Relaxed structures from a DFT study of these cases:
- H2O adsorbed on a full inhibitor layer of aniline (bound by aniline + OH* → C6H6N* + H2O; 2.7 per nm²) on amorphous MoO3 with 4.1 OH per nm² (a model of molybdenum's native oxide)
- the reaction C6H6N* + H2O → aniline + OH* at a full inhibitor layer of aniline (bound by aniline + OH* → C6H6N* + H2O; 2.7 per nm²) on amorphous MoO3 with 4.1 OH per nm² (a model of molybdenum's native oxide)

They can include metastable forms and reference structures, such as a clean host or a free molecule. Learned potentials proposed many of the starting structures, and made any amorphous part.

A slab (C24H28Mo24N4O72), relaxed in r2SCAN+rVV10 with the first 43 atoms held:
152
Lattice="13 0 0 -6.5 11.2583 0 0 0 32.5" pbc="T T F"
O -2.151 4.494 6
O -0.95 9.185 7.229
O 8.567 1.091 7.396
Mo -2.117 4.834 7.626
O -1.539 6.527 7.747
O 6.435 5.624 7.984
O 9.152 5.327 8.115
O -0.499 4.087 8.322
O 10.257 3.019 8.43
O 5.813 8.746 8.506
O 2.169 2.164 8.592
O 3.189 4.625 8.637
Mo -1.074 8.255 8.609
O 0.763 7.199 8.722
Mo 8.963 1.84 8.828
O 2.924 8.847 8.979
O 7.749 3.328 9.081
Mo 7.602 5.463 9.164
O -2.623 8.65 9.317
O 4.824 2.537 9.488
Mo 2.947 3.269 9.6
O 0.022 9.267 9.84
O 9.829 0.616 9.915
O -0.38 1.605 9.937
O 7.693 7.056 9.885
Mo 1.635 8.255 9.87
Mo -0.291 3.282 9.985
O -5.095 9.765 10.029
O 7.378 1.193 10.089
Mo 6.277 8.704 10.109
O -2.503 11.09 10.23
Mo 6.331 2.698 10.397
O 1.331 3.843 10.587
O 6.424 4.612 10.554
O -1.199 6.78 10.633
O 5.244 7.024 10.683
O 5.21 9.742 10.908
Mo -3.538 9.984 10.949
O 9.081 5.018 10.977
O -1.529 3.874 11.064
O 2.178 7.141 11.236
O 3.85 4.557 11.278
O 2.118 9.838 11.312
O 2.986 2.048 11.421
Mo 8.961 0.261 11.619
O 9.042 2.471 11.727
Mo 4.92 5.758 11.898
O 5.94 2.48 12.047
O -2.712 8.593 11.978
Mo 9.7 4.048 12.267
Mo -1.487 7.233 12.256
O -4.137 10.885 12.341
O 7.09 8.257 12.462
O 10.203 0.226 12.739
O 0.158 7.778 12.747
O 7.422 0.515 12.795
O -2.06 5.714 12.933
Mo 2.697 1.631 13.077
O 0.796 1.859 13.059
O 6.163 5.147 13.078
O 3.932 6.671 13.092
Mo 2.008 7.204 13.246
O 4.53 0.742 13.362
O 11.117 3.031 13.469
O 8.692 4.473 13.628
O 3.2 3.027 13.9
Mo 6.169 1.129 13.961
O 1.511 5.852 14.133
Mo 7.118 8.314 14.194
Mo -0.569 2.169 14.284
O 2.276 8.498 14.299
O -1.865 7.876 14.414
O 6.891 2.752 14.485
O -4.434 9.117 14.808
O 5.708 9.163 14.839
O 2.352 0.611 14.907
Mo 6.864 4.619 14.882
O 7.278 6.649 14.918
O 11.929 0.637 14.989
O -0.083 11.204 15.166
H 9.688 0.39 15.453
H 4.2 2.652 15.546
O 0.124 3.134 15.499
O 5.37 4.739 15.632
H -1.397 10.549 15.684
O 4.859 1.998 15.83
H 8.79 6.478 15.828
O -2.227 10.106 16.034
Mo -2.287 8.141 16.055
N 3.24 10.885 16.128
O 10.219 2.946 16.195
O 7.996 4.521 16.26
O -3.33 6.432 16.275
Mo -4.184 10.869 16.37
H 4.422 1.47 16.516
H -0.592 4.535 16.492
Mo 5.082 10.371 16.498
H 8.292 1.736 16.673
O -5.914 10.654 16.683
Mo 9.963 4.436 17.01
O -0.914 7.828 16.954
C 2.189 10.912 17.041
H 1.418 5.207 17.082
H -4.788 8.36 17.089
C 8.039 0.874 17.278
N -1.163 4.874 17.275
N -3.936 8.86 17.328
O 4.987 9.015 17.492
O 2.905 0.618 17.599
H 10.989 1.339 17.636
H 2.314 8.831 17.567
C 1.84 9.78 17.783
N 11.516 0.507 17.9
C 1.015 5.527 18.038
C 7.102 0.976 18.292
C -0.368 5.433 18.262
H 6.629 1.931 18.486
O 9.497 4.2 18.616
C -3.698 8.645 18.716
H 2.911 6.091 18.843
C 0.878 9.885 18.773
H -2.091 10.058 18.839
H 7.739 7.175 18.89
C 12.356 0.743 18.968
H -1.087 2.849 19.017
C 1.845 6.023 19.027
C 0.279 11.114 19.049
H 6.474 9.949 19.21
H 0.593 9 19.33
C 8.53 7.709 19.408
C -2.681 9.329 19.379
C -0.513 2.049 19.47
C -0.905 5.871 19.48
H -1.974 5.832 19.647
C 6.586 10.963 19.57
H -0.445 11.202 19.85
C 1.316 6.435 20.248
C 0.352 2.314 20.515
C -0.058 6.358 20.463
C -5.562 11.239 20.625
C -2.436 9.07 20.717
C -4.223 7.463 20.752
H 0.457 3.333 20.871
H 1.967 6.828 21.019
C 1.087 1.283 21.095
H -5.003 10.429 21.078
H -1.64 9.601 21.226
H 8.173 6.734 21.278
H -0.48 6.692 21.404
C -3.205 8.14 21.412
H 1.77 1.492 21.909
H -3.013 7.947 22.46

A slab (C24H26Mo24N4O71), relaxed in r2SCAN+rVV10 with the first 43 atoms held:
149
Lattice="13 0 0 -6.5 11.2583 0 0 0 32.5" pbc="T T F"
O -2.151 4.494 6
O -0.95 9.185 7.229
O 8.567 1.091 7.396
Mo -2.117 4.834 7.626
O -1.539 6.527 7.747
O 6.435 5.624 7.984
O 9.152 5.327 8.115
O -0.499 4.087 8.322
O 10.257 3.019 8.43
O 5.813 8.746 8.506
O 2.169 2.164 8.592
O 3.189 4.625 8.637
Mo -1.074 8.255 8.609
O 0.763 7.199 8.722
Mo 8.963 1.84 8.828
O 2.924 8.847 8.979
O 7.749 3.328 9.081
Mo 7.602 5.463 9.164
O -2.623 8.65 9.317
O 4.824 2.537 9.488
Mo 2.947 3.269 9.6
O 0.022 9.267 9.84
O 9.829 0.616 9.915
O -0.38 1.605 9.937
O 7.693 7.056 9.885
Mo 1.635 8.255 9.87
Mo -0.291 3.282 9.985
O -5.095 9.765 10.029
O 7.378 1.193 10.089
Mo 6.277 8.704 10.109
O -2.503 11.09 10.23
Mo 6.331 2.698 10.397
O 1.331 3.843 10.587
O 6.424 4.612 10.554
O -1.199 6.78 10.633
O 5.244 7.024 10.683
O 5.21 9.742 10.908
Mo -3.538 9.984 10.949
O 9.081 5.018 10.977
O -1.529 3.874 11.064
O 2.178 7.141 11.236
O 3.85 4.557 11.278
O 2.118 9.838 11.312
O 2.981 2.042 11.433
Mo 9.048 0.247 11.625
O 9.107 2.441 11.675
Mo 4.883 5.78 11.887
O -2.721 8.57 11.976
O 6.024 2.492 12.068
Mo 9.671 4.037 12.279
Mo -1.517 7.213 12.266
O -4.099 10.884 12.349
O 7.198 8.29 12.389
O 10.348 0.172 12.67
O 0.14 7.762 12.743
O 7.594 0.551 12.893
O -2.125 5.692 12.928
Mo 2.76 1.674 13.124
O 6.138 5.14 13.066
O 3.925 6.685 13.083
O 0.847 1.845 13.206
Mo 1.968 7.23 13.237
O 4.637 0.769 13.336
O 11.078 2.978 13.509
O 8.592 4.334 13.62
O 3.306 3.095 13.84
Mo 6.251 1.199 13.916
Mo 7.229 8.352 14.125
O 1.547 5.879 14.16
Mo -0.624 2.09 14.321
O 2.28 8.542 14.253
O -1.842 7.884 14.442
O 6.416 2.879 14.625
O 5.823 9.201 14.736
O 7.322 6.65 14.839
O -4.362 9.147 14.79
O 2.622 0.685 14.923
Mo 6.662 4.777 14.868
O 11.809 0.586 15.041
O 6.395 0.233 15.319
O -0.094 3.059 15.614
O 5.232 5.102 15.653
H 8.741 6.527 15.847
H -1.36 10.569 15.783
H 3.036 11.095 15.768
O 9.293 1.955 15.878
Mo -2.327 8.077 16.098
O -2.158 10.098 16.133
O 7.824 4.458 16.303
N 3.397 10.272 16.257
O -3.428 6.59 16.361
Mo -4.006 11.003 16.435
Mo 5.31 10.273 16.546
H -1.428 3.775 16.598
O -5.79 10.924 16.612
Mo 9.107 3.246 16.98
H 3.275 7.711 16.956
O -1.021 7.652 17.058
C 2.478 9.697 17.132
H -4.815 8.557 17.187
N -2.146 4.003 17.3
O 5.676 8.875 17.423
N -3.937 9.027 17.396
H 7.964 0.307 17.484
C 2.576 8.347 17.484
O 2.988 0.762 17.674
C 1.546 10.525 17.772
H 0.403 3.867 17.904
H 10.454 0.628 18.032
N 11.379 0.211 18.069
O 8.561 2.68 18.482
C -1.576 4.501 18.464
C 1.766 7.845 18.483
C -0.195 4.351 18.667
H 1.811 6.792 18.728
C -3.722 8.896 18.797
C 0.776 10.015 18.806
H -1.95 10.099 18.819
H -5.765 10.567 18.966
H 7.528 7.682 19.088
C 12.016 0.569 19.24
C 0.878 8.676 19.162
H 9.579 5.283 19.264
H 0.1 10.678 19.332
C -2.363 5.124 19.441
C -2.637 9.516 19.417
C 0.258 0.032 19.605
C -4.615 8.146 19.567
H 10.413 1.878 19.849
C 0.374 4.789 19.847
H 0.243 8.266 19.938
H 1.435 4.643 20.012
C 11.384 1.475 20.114
C -1.775 5.563 20.615
C 0.862 0.416 20.79
C -0.409 5.395 20.826
C -2.453 9.389 20.785
C -4.432 8.036 20.939
H -4.674 11.251 21.048
C -1.006 1.844 21.298
H -1.608 9.879 21.255
H -2.385 6.057 21.36
H 7.855 7.47 21.526
C 0.242 1.327 21.639
C -3.352 8.656 21.556
H 0.043 5.739 21.748
H 11.497 2.549 21.953
H 0.722 1.626 22.563
H -3.213 8.574 22.627

A slab (C18H21Mo24N3O72), relaxed in r2SCAN+rVV10 with the first 43 atoms held:
138
Lattice="13 0 0 -6.5 11.2583 0 0 0 32.5" pbc="T T F"
O -2.151 4.494 6
O -0.95 9.185 7.229
O 8.567 1.091 7.396
Mo -2.117 4.834 7.626
O -1.539 6.527 7.747
O 6.435 5.624 7.984
O 9.152 5.327 8.115
O -0.499 4.087 8.322
O 10.257 3.019 8.43
O 5.813 8.746 8.506
O 2.169 2.164 8.592
O 3.189 4.625 8.637
Mo -1.074 8.255 8.609
O 0.763 7.199 8.722
Mo 8.963 1.84 8.828
O 2.924 8.847 8.979
O 7.749 3.328 9.081
Mo 7.602 5.463 9.164
O -2.623 8.65 9.317
O 4.824 2.537 9.488
Mo 2.947 3.269 9.6
O 0.022 9.267 9.84
O 9.829 0.616 9.915
O -0.38 1.605 9.937
O 7.693 7.056 9.885
Mo 1.635 8.255 9.87
Mo -0.291 3.282 9.985
O -5.095 9.765 10.029
O 7.378 1.193 10.089
Mo 6.277 8.704 10.109
O -2.503 11.09 10.23
Mo 6.331 2.698 10.397
O 1.331 3.843 10.587
O 6.424 4.612 10.554
O -1.199 6.78 10.633
O 5.244 7.024 10.683
O 5.21 9.742 10.908
Mo -3.538 9.984 10.949
O 9.081 5.018 10.977
O -1.529 3.874 11.064
O 2.178 7.141 11.236
O 3.85 4.557 11.278
O 2.118 9.838 11.312
O 2.976 2.04 11.424
Mo 9.049 0.245 11.623
O 9.111 2.441 11.698
Mo 4.895 5.771 11.89
O -2.711 8.584 11.989
O 6.019 2.487 12.067
Mo 9.677 4.044 12.282
Mo -1.514 7.22 12.262
O -4.116 10.882 12.34
O 7.15 8.292 12.4
O 10.34 0.17 12.678
O 0.136 7.759 12.763
O 7.585 0.533 12.881
O -2.131 5.708 12.926
Mo 2.738 1.675 13.115
O 6.133 5.121 13.082
O 3.928 6.678 13.082
O 0.826 1.866 13.163
Mo 1.969 7.19 13.238
O 4.613 0.76 13.311
O 11.1 3.05 13.528
O 8.607 4.357 13.627
O 3.296 3.088 13.837
Mo 6.229 1.166 13.895
O 1.529 5.81 14.105
Mo 7.154 8.366 14.137
Mo -0.604 2.143 14.32
O 2.266 8.467 14.302
O -1.873 7.865 14.492
O 6.472 2.824 14.626
O 5.769 9.258 14.747
O -4.399 9.094 14.81
O 2.575 0.671 14.891
Mo 6.672 4.72 14.89
O 7.186 6.681 14.857
O 11.792 0.643 15.001
O 6.358 0.168 15.278
O 0.009 3.067 15.612
H 9.488 0.01 15.652
O 5.239 4.969 15.698
H -1.395 10.57 15.787
H 8.505 6.687 15.895
H -0.87 4.431 15.988
O -1.615 5.059 16.144
Mo -2.415 8.128 16.111
O -2.21 10.119 16.135
O 7.883 4.543 16.24
N 3.304 10.472 16.201
O -3.629 6.61 16.358
Mo -4.07 11.031 16.434
O 9.943 2.736 16.512
Mo 5.214 10.36 16.514
O -5.836 10.906 16.578
Mo 9.776 4.415 16.805
H 3.035 7.958 16.993
O -1.162 7.697 17.122
C 2.354 9.989 17.104
H -4.882 8.617 17.233
H 7.97 0.671 17.402
N -3.993 9.075 17.418
C 2.37 8.648 17.496
O 5.483 8.992 17.465
O 2.91 0.83 17.643
H 10.799 1.184 17.683
C 1.471 10.89 17.711
N 11.467 0.451 17.924
O 9.791 4.578 18.484
C 1.53 8.222 18.505
C 0.648 10.451 18.737
H 1.522 7.177 18.79
C -3.714 8.897 18.808
H -2.225 10.437 18.92
C 12.222 0.786 19.027
H 7.842 7.314 19.004
C 0.676 9.121 19.138
H 11.346 2.753 19.188
H 6.741 10.151 19.171
H -0.01 11.16 19.227
C -4.41 7.913 19.514
C -2.754 9.665 19.462
C -0.944 2.053 19.616
C -6.373 11.137 19.599
H 0.015 8.775 19.922
C 0.847 0.236 20.724
C -0.208 2.401 20.733
C -2.491 9.443 20.805
C -4.141 7.699 20.858
H -0.339 3.383 21.171
H -4.962 10.781 21.156
C 0.693 1.498 21.292
H -1.748 10.052 21.308
H 8.314 6.931 21.393
C -3.179 8.461 21.511
H 1.271 1.775 22.165
H -2.971 8.296 22.56
